Relaxed structures: Pm-3m KMgF3(100) on P63mc InN(10-10)

4 cells of KMgF3(100) on 3 of InN(10-10), with [011] along [0001]; the film is strained by +2.5% and −4.9% in the plane and +1.0% along its normal. The learned potential PET-MAD placed the film on the substrate, for up to three pairs of terminations. DFT then relaxed up to 6 Å on each side of the interface, with the rest of the substrate held and the rest of the film rigid, and the same atoms of each slab alone.

The interface (60 F, 48 In, 20 K, 20 Mg and 48 N atoms), relaxed in r2SCAN+rVV10:
196
Lattice="0 5.723 0 -10.6212 0 0 0 0 56" pbc="T T F"
N -8.852 3.538 6.621
N -5.312 3.538 6.621
N -1.771 3.538 6.621
In -8.853 5.551 6.91
In -5.313 5.551 6.91
In -1.772 5.551 6.91
N -7.083 0.724 7.635
N -3.542 0.724 7.635
N -0.002 0.724 7.635
In -7.081 2.881 7.552
In -3.54 2.881 7.552
In 0 2.881 7.552
N -7.081 3.559 9.669
N -3.541 3.559 9.669
N -0.001 3.559 9.669
In -7.082 5.714 9.737
In -3.542 5.714 9.737
In -0.001 5.714 9.737
N -8.852 0.715 10.697
N -5.312 0.715 10.697
N -1.772 0.715 10.697
In -8.851 2.888 10.686
In -5.311 2.888 10.686
In -1.771 2.888 10.686
In -8.851 0.011 12.742
In -5.311 0.011 12.742
In -1.77 0.011 12.742
N -8.851 3.566 12.742
N -5.311 3.566 12.742
N -1.77 3.566 12.742
N -7.081 0.705 13.764
N -3.54 0.705 13.764
N 0 0.705 13.764
In -7.081 2.872 13.764
In -3.54 2.872 13.764
In 0 2.872 13.764
In -7.081 0.011 15.808
In -3.54 0.011 15.808
In 0 0.011 15.808
N -7.081 3.566 15.808
N -3.54 3.566 15.808
N 0 3.566 15.808
N -8.851 0.705 16.83
N -5.311 0.705 16.83
N -1.77 0.705 16.83
In -8.851 2.872 16.83
In -5.311 2.872 16.83
In -1.77 2.872 16.83
In -8.851 0.011 18.874
In -5.311 0.011 18.874
In -1.77 0.011 18.874
N -8.851 3.566 18.874
N -5.311 3.566 18.874
N -1.77 3.566 18.874
N -7.081 0.705 19.896
N -3.54 0.705 19.896
N 0 0.705 19.896
In -7.081 2.872 19.896
In -3.54 2.872 19.896
In 0 2.872 19.896
In -7.081 0.011 21.94
In -3.54 0.011 21.94
In 0 0.011 21.94
N -7.081 3.566 21.94
N -3.54 3.566 21.94
N 0 3.566 21.94
N -8.851 0.705 22.962
N -5.311 0.705 22.962
N -1.77 0.705 22.962
In -8.851 2.872 22.962
In -5.311 2.872 22.962
In -1.77 2.872 22.962
In -8.877 0.028 25.024
In -5.308 0.007 25.003
In -1.74 0.028 25.024
N -8.86 3.577 25.011
N -5.308 3.565 24.991
N -1.757 3.577 25.011
N -7.089 0.687 25.99
N -3.528 0.687 25.991
In -7.073 2.842 25.969
In -3.544 2.843 25.97
In -10.619 2.889 26.023
N -10.619 0.72 26.122
N -7.027 3.527 28.029
N -3.588 3.529 28.031
N -10.618 3.649 28.13
In -7.07 5.68 28.058
In -3.544 5.682 28.06
In -10.617 0.102 28.261
In -8.815 2.791 28.848
In -5.308 2.557 28.912
In -1.8 2.794 28.85
N -5.308 0.51 29.03
N -8.747 0.722 29.147
N -1.865 0.725 29.146
F -6.593 2.712 30.984
F -3.998 2.709 30.986
F -9.244 2.789 31.116
F -1.348 2.789 31.115
Mg -8.038 1.065 31.224
Mg -2.556 1.067 31.226
Mg -5.295 4.197 31.456
Mg -10.606 4.111 31.583
F -6.678 5.479 31.584
F -3.914 5.479 31.581
F -9.319 5.467 31.762
F -1.271 5.468 31.756
K -5.295 1.238 33.304
F -7.95 1.403 33.316
F -2.639 1.401 33.316
F -5.295 3.912 33.38
K -7.934 4.039 33.415
K -2.656 4.04 33.413
K -10.605 1.2 33.47
F -10.606 3.81 33.467
F -9.273 5.487 35.338
F -6.618 5.497 35.322
F -3.972 5.498 35.322
F -1.317 5.485 35.338
Mg -7.94 1.212 35.353
Mg -2.648 1.212 35.353
F -6.617 2.633 35.419
F -3.969 2.635 35.419
Mg -10.605 4.04 35.421
Mg -5.294 4.056 35.389
F -9.27 2.621 35.46
F -1.316 2.619 35.46
K -10.604 1.198 37.385
F -7.949 1.198 37.385
K -5.294 1.198 37.385
F -2.638 1.198 37.385
F -10.604 4.059 37.385
K -7.949 4.059 37.385
F -5.294 4.059 37.385
K -2.638 4.059 37.385
Mg -7.949 1.198 39.38
Mg -2.638 1.198 39.38
F -9.277 2.628 39.38
F -6.621 2.628 39.38
F -3.966 2.628 39.38
F -1.311 2.628 39.38
Mg -10.604 4.059 39.38
Mg -5.294 4.059 39.38
F -9.277 5.49 39.38
F -6.621 5.49 39.38
F -3.966 5.49 39.38
F -1.311 5.49 39.38
K -10.604 1.198 41.374
F -7.949 1.198 41.374
K -5.294 1.198 41.374
F -2.638 1.198 41.374
F -10.604 4.059 41.374
K -7.949 4.059 41.374
F -5.294 4.059 41.374
K -2.638 4.059 41.374
Mg -7.949 1.198 43.368
Mg -2.638 1.198 43.368
F -9.277 2.628 43.368
F -6.621 2.628 43.368
F -3.966 2.628 43.368
F -1.311 2.628 43.368
Mg -10.604 4.059 43.368
Mg -5.294 4.059 43.368
F -9.277 5.49 43.368
F -6.621 5.49 43.368
F -3.966 5.49 43.368
F -1.311 5.49 43.368
K -10.607 1.195 45.36
F -7.951 1.199 45.368
K -5.296 1.195 45.36
F -2.64 1.199 45.368
F -10.606 4.061 45.368
K -7.951 4.056 45.36
F -5.295 4.061 45.368
K -2.641 4.056 45.36
Mg -7.951 1.198 47.374
Mg -2.64 1.198 47.374
F -9.278 2.63 47.361
F -6.623 2.629 47.359
F -3.968 2.63 47.361
F -1.313 2.629 47.359
Mg -10.606 4.06 47.374
Mg -5.296 4.06 47.374
F -9.279 5.49 47.359
F -6.623 5.491 47.361
F -3.968 5.49 47.359
F -1.312 5.491 47.361
K -10.604 1.2 49.312
K -5.293 1.2 49.312
K -7.949 4.061 49.312
K -2.638 4.061 49.312
F -7.951 1.2 49.369
F -2.64 1.2 49.369
F -10.606 4.062 49.369
F -5.295 4.062 49.369

The strained slab of Pm-3m KMgF3(100) alone (60 F, 20 K and 20 Mg atoms), relaxed in r2SCAN+rVV10:
100
Lattice="0 5.723 0 -10.6212 0 0 0 0 32" pbc="T T F"
F -9.273 2.62 6.979
F -6.618 2.624 6.985
F -3.964 2.621 6.982
F -1.308 2.623 6.98
F -9.272 5.483 6.987
F -6.617 5.484 6.978
F -3.963 5.485 6.983
F -1.307 5.481 6.982
Mg -7.943 1.192 7.098
Mg -2.633 1.192 7.098
Mg -10.599 4.052 7.097
Mg -5.289 4.054 7.097
K -10.598 1.192 8.995
F -7.943 1.192 9.05
K -5.287 1.198 8.992
F -2.633 1.192 9.05
F -10.6 4.048 9.049
K -7.944 4.053 8.994
F -5.29 4.054 9.049
K -2.633 4.055 8.992
Mg -7.942 1.191 11.046
Mg -2.632 1.191 11.046
F -9.272 2.62 11.038
F -6.617 2.623 11.038
F -3.962 2.62 11.036
F -1.307 2.623 11.04
Mg -10.598 4.052 11.045
Mg -5.287 4.053 11.046
F -9.271 5.483 11.035
F -6.616 5.483 11.037
F -3.961 5.483 11.038
F -1.305 5.483 11.035
K -10.598 1.191 13.039
F -7.943 1.191 13.039
K -5.288 1.191 13.039
F -2.633 1.191 13.039
F -10.598 4.052 13.039
K -7.943 4.052 13.039
F -5.288 4.052 13.039
K -2.633 4.052 13.039
Mg -7.943 1.191 15.033
Mg -2.633 1.191 15.033
F -9.271 2.622 15.033
F -6.615 2.622 15.033
F -3.96 2.622 15.033
F -1.305 2.622 15.033
Mg -10.598 4.052 15.033
Mg -5.288 4.052 15.033
F -9.271 5.483 15.033
F -6.615 5.483 15.033
F -3.96 5.483 15.033
F -1.305 5.483 15.033
K -10.598 1.191 17.027
F -7.943 1.191 17.027
K -5.288 1.191 17.027
F -2.633 1.191 17.027
F -10.598 4.052 17.027
K -7.943 4.052 17.027
F -5.288 4.052 17.027
K -2.633 4.052 17.027
Mg -7.943 1.191 19.021
Mg -2.633 1.191 19.021
F -9.271 2.622 19.021
F -6.615 2.622 19.021
F -3.96 2.622 19.021
F -1.305 2.622 19.021
Mg -10.598 4.052 19.021
Mg -5.288 4.052 19.021
F -9.271 5.483 19.021
F -6.615 5.483 19.021
F -3.96 5.483 19.021
F -1.305 5.483 19.021
K -10.601 1.188 21.014
F -7.945 1.192 21.021
K -5.29 1.188 21.014
F -2.634 1.192 21.021
K -7.946 4.049 21.014
K -2.635 4.049 21.014
F -10.6 4.054 21.021
F -5.29 4.054 21.021
Mg -7.945 1.192 23.027
Mg -2.635 1.192 23.027
F -9.273 2.623 23.014
F -6.617 2.622 23.012
F -3.962 2.623 23.014
F -1.307 2.622 23.012
Mg -10.601 4.053 23.027
Mg -5.29 4.053 23.027
F -9.273 5.483 23.012
F -6.617 5.484 23.014
F -3.962 5.483 23.012
F -1.307 5.484 23.014
K -10.598 1.193 24.965
F -7.945 1.193 25.022
K -5.287 1.193 24.965
F -2.634 1.193 25.022
F -10.6 4.055 25.022
K -7.943 4.054 24.965
F -5.29 4.055 25.022
K -2.632 4.054 24.965

The interface (60 F, 48 In, 20 K, 20 Mg and 48 N atoms), relaxed in r2SCAN+rVV10:
196
Lattice="0 5.723 0 -10.6212 0 0 0 0 57.6" pbc="T T F"
N -8.852 3.538 7.2
N -5.312 3.538 7.2
N -1.771 3.538 7.2
In -8.853 5.551 7.488
In -5.313 5.551 7.488
In -1.772 5.551 7.488
In -7.081 2.881 8.13
In -3.54 2.881 8.13
In 0 2.881 8.13
N -7.083 0.724 8.214
N -3.542 0.724 8.214
N -0.002 0.724 8.214
N -7.081 3.559 10.248
N -3.541 3.559 10.248
N -0.001 3.559 10.248
In -7.082 5.714 10.316
In -3.542 5.714 10.316
In -0.001 5.714 10.316
N -8.852 0.715 11.276
N -5.312 0.715 11.276
N -1.772 0.715 11.276
In -8.851 2.888 11.265
In -5.311 2.888 11.265
In -1.771 2.888 11.265
In -8.851 0.011 13.32
In -5.311 0.011 13.32
In -1.77 0.011 13.32
N -8.851 3.566 13.32
N -5.311 3.566 13.32
N -1.77 3.566 13.32
N -7.081 0.705 14.343
N -3.54 0.705 14.343
N 0 0.705 14.343
In -7.081 2.872 14.343
In -3.54 2.872 14.343
In 0 2.872 14.343
In -7.081 0.011 16.387
In -3.54 0.011 16.387
In 0 0.011 16.387
N -7.081 3.566 16.387
N -3.54 3.566 16.387
N 0 3.566 16.387
N -8.851 0.705 17.409
N -5.311 0.705 17.409
N -1.77 0.705 17.409
In -8.851 2.872 17.409
In -5.311 2.872 17.409
In -1.77 2.872 17.409
In -8.851 0.011 19.453
In -5.311 0.011 19.453
In -1.77 0.011 19.453
N -8.851 3.566 19.453
N -5.311 3.566 19.453
N -1.77 3.566 19.453
N -7.081 0.705 20.475
N -3.54 0.705 20.475
N 0 0.705 20.475
In -7.081 2.872 20.475
In -3.54 2.872 20.475
In 0 2.872 20.475
In -7.081 0.011 22.519
In -3.54 0.011 22.519
In 0 0.011 22.519
N -7.081 3.566 22.519
N -3.54 3.566 22.519
N 0 3.566 22.519
N -8.851 0.705 23.541
N -5.311 0.705 23.541
N -1.77 0.705 23.541
In -8.851 2.872 23.541
In -5.311 2.872 23.541
In -1.77 2.872 23.541
In -8.847 0.024 25.608
In -5.338 0.025 25.592
In -1.749 0.025 25.59
N -8.844 3.574 25.585
N -5.353 3.576 25.585
N -1.738 3.576 25.586
N -3.543 0.718 26.546
In -3.547 2.87 26.48
N -10.617 0.694 26.626
N -7.085 0.688 26.643
In -7.112 2.848 26.615
In -10.587 2.852 26.591
In -3.542 0.056 28.631
N -3.549 3.63 28.553
In -0.001 0.006 28.743
N -10.58 3.566 28.684
N -7.118 3.551 28.718
In -7.082 5.718 28.768
In -5.277 2.71 29.322
In -1.797 2.724 29.27
N -1.799 0.711 29.638
N -8.856 0.614 29.692
N -5.28 0.69 29.661
In -8.866 2.685 29.655
F -8.965 2.808 31.853
K -3.679 5.461 32.168
F -3.682 2.573 32.327
K -8.988 5.403 32.294
F -6.347 5.171 32.397
F -1.008 5.155 32.402
K -6.311 2.4 32.466
K -1.04 2.399 32.466
F -10.294 1.044 34.274
F -7.678 1.047 34.279
F -5.007 1.018 34.335
F -2.344 1.019 34.332
Mg -3.677 2.463 34.333
Mg -6.329 5.288 34.326
Mg -1.025 5.285 34.327
Mg -8.986 2.463 34.448
F -10.299 3.849 34.385
F -7.677 3.854 34.385
F -5.019 3.856 34.44
F -2.338 3.856 34.444
F -6.358 5.338 36.349
K -3.678 5.312 36.339
F -0.994 5.338 36.349
F -8.987 2.411 36.386
K -6.307 2.439 36.376
F -3.677 2.411 36.367
K -1.046 2.438 36.377
K -8.987 5.309 36.371
F -10.315 1.013 38.365
F -7.66 1.013 38.365
F -5.005 1.013 38.365
F -2.349 1.013 38.365
Mg -8.987 2.443 38.365
Mg -3.677 2.443 38.365
F -10.315 3.874 38.365
F -7.66 3.874 38.365
F -5.005 3.874 38.365
F -2.349 3.874 38.365
Mg -6.332 5.305 38.365
Mg -1.022 5.305 38.365
F -8.987 2.443 40.359
K -6.332 2.443 40.359
F -3.677 2.443 40.359
K -1.022 2.443 40.359
K -8.987 5.305 40.359
F -6.332 5.305 40.359
K -3.677 5.305 40.359
F -1.022 5.305 40.359
F -10.315 1.013 42.353
F -7.66 1.013 42.353
F -5.005 1.013 42.353
F -2.349 1.013 42.353
Mg -8.987 2.443 42.353
Mg -3.677 2.443 42.353
F -10.315 3.874 42.353
F -7.66 3.874 42.353
F -5.005 3.874 42.353
F -2.349 3.874 42.353
Mg -6.332 5.305 42.353
Mg -1.022 5.305 42.353
F -8.987 2.443 44.348
K -6.332 2.443 44.348
F -3.677 2.443 44.348
K -1.022 2.443 44.348
K -8.987 5.305 44.348
F -6.332 5.305 44.348
K -3.677 5.305 44.348
F -1.022 5.305 44.348
F -10.316 1.014 46.349
F -7.662 1.011 46.349
F -5.005 1.014 46.349
F -2.352 1.011 46.349
Mg -8.986 2.445 46.341
Mg -3.675 2.445 46.341
F -10.318 3.873 46.349
F -7.66 3.876 46.349
F -5.007 3.873 46.349
F -2.35 3.876 46.349
Mg -6.331 5.306 46.341
Mg -1.02 5.306 46.341
F -8.987 2.444 48.337
F -3.677 2.444 48.337
F -6.332 5.305 48.337
F -1.021 5.305 48.337
K -6.332 2.445 48.39
K -1.022 2.445 48.39
K -8.988 5.306 48.39
K -3.677 5.306 48.39
Mg -8.989 2.445 50.287
Mg -3.678 2.445 50.287
Mg -6.333 5.307 50.287
Mg -1.023 5.307 50.287
F -10.319 1.014 50.4
F -7.664 1.013 50.404
F -5.008 1.014 50.4
F -2.353 1.013 50.404
F -10.319 3.874 50.404
F -7.663 3.876 50.4
F -5.008 3.874 50.404
F -2.353 3.876 50.4

The strained slab of Pm-3m KMgF3(100) alone (60 F, 20 K and 20 Mg atoms), relaxed in r2SCAN+rVV10:
100
Lattice="0 5.723 0 -10.6212 0 0 0 0 32" pbc="T T F"
F -8.989 2.446 6.98
K -6.332 2.446 7.038
F -3.678 2.446 6.98
K -1.022 2.446 7.038
K -8.988 5.308 7.038
F -6.333 5.307 6.98
K -3.677 5.308 7.038
F -1.023 5.307 6.98
F -10.317 1.015 8.988
F -7.661 1.014 8.987
F -5.006 1.015 8.988
F -2.35 1.014 8.987
Mg -8.989 2.445 8.967
Mg -3.678 2.445 8.967
F -10.316 3.876 8.987
F -7.661 3.876 8.988
F -5.005 3.876 8.987
F -2.351 3.876 8.988
Mg -6.333 5.307 8.967
Mg -1.023 5.307 8.967
F -8.988 2.445 10.979
K -6.333 2.446 10.987
F -3.678 2.445 10.979
K -1.022 2.446 10.987
K -8.988 5.307 10.987
F -6.333 5.307 10.979
K -3.677 5.307 10.987
F -1.022 5.307 10.979
F -10.316 1.014 12.981
F -7.66 1.014 12.981
F -5.005 1.014 12.981
F -2.35 1.014 12.981
Mg -8.988 2.445 12.981
Mg -3.677 2.445 12.981
F -10.316 3.876 12.981
F -7.66 3.876 12.981
F -5.005 3.876 12.981
F -2.35 3.876 12.981
Mg -6.333 5.306 12.981
Mg -1.022 5.306 12.981
F -8.988 2.445 14.975
K -6.333 2.445 14.975
F -3.677 2.445 14.975
K -1.022 2.445 14.975
K -8.988 5.306 14.975
F -6.333 5.306 14.975
K -3.677 5.306 14.975
F -1.022 5.306 14.975
F -10.316 1.014 16.97
F -7.66 1.014 16.97
F -5.005 1.014 16.97
F -2.35 1.014 16.97
Mg -8.988 2.445 16.97
Mg -3.677 2.445 16.97
F -10.316 3.876 16.97
F -7.66 3.876 16.97
F -5.005 3.876 16.97
F -2.35 3.876 16.97
Mg -6.333 5.306 16.97
Mg -1.022 5.306 16.97
F -8.988 2.445 18.964
K -6.333 2.445 18.964
F -3.677 2.445 18.964
K -1.022 2.445 18.964
K -8.988 5.306 18.964
F -6.333 5.306 18.964
K -3.677 5.306 18.964
F -1.022 5.306 18.964
F -10.316 1.016 20.965
F -7.663 1.013 20.965
F -5.006 1.016 20.965
F -2.352 1.013 20.965
Mg -8.986 2.446 20.957
Mg -3.676 2.446 20.957
F -10.318 3.874 20.965
F -7.661 3.877 20.965
F -5.008 3.874 20.965
F -2.35 3.877 20.965
Mg -6.331 5.308 20.957
Mg -1.02 5.308 20.957
F -8.988 2.445 22.953
K -6.333 2.446 23.006
F -3.677 2.445 22.953
K -1.022 2.446 23.006
K -8.988 5.308 23.006
F -6.332 5.307 22.953
K -3.678 5.308 23.006
F -1.022 5.307 22.953
Mg -8.989 2.447 24.903
Mg -3.679 2.447 24.903
Mg -6.334 5.308 24.903
Mg -1.023 5.308 24.903
F -10.319 1.016 25.016
F -7.664 1.014 25.02
F -5.008 1.016 25.016
F -2.354 1.014 25.02
F -10.32 3.876 25.02
F -7.664 3.877 25.016
F -5.009 3.876 25.02
F -2.353 3.877 25.016
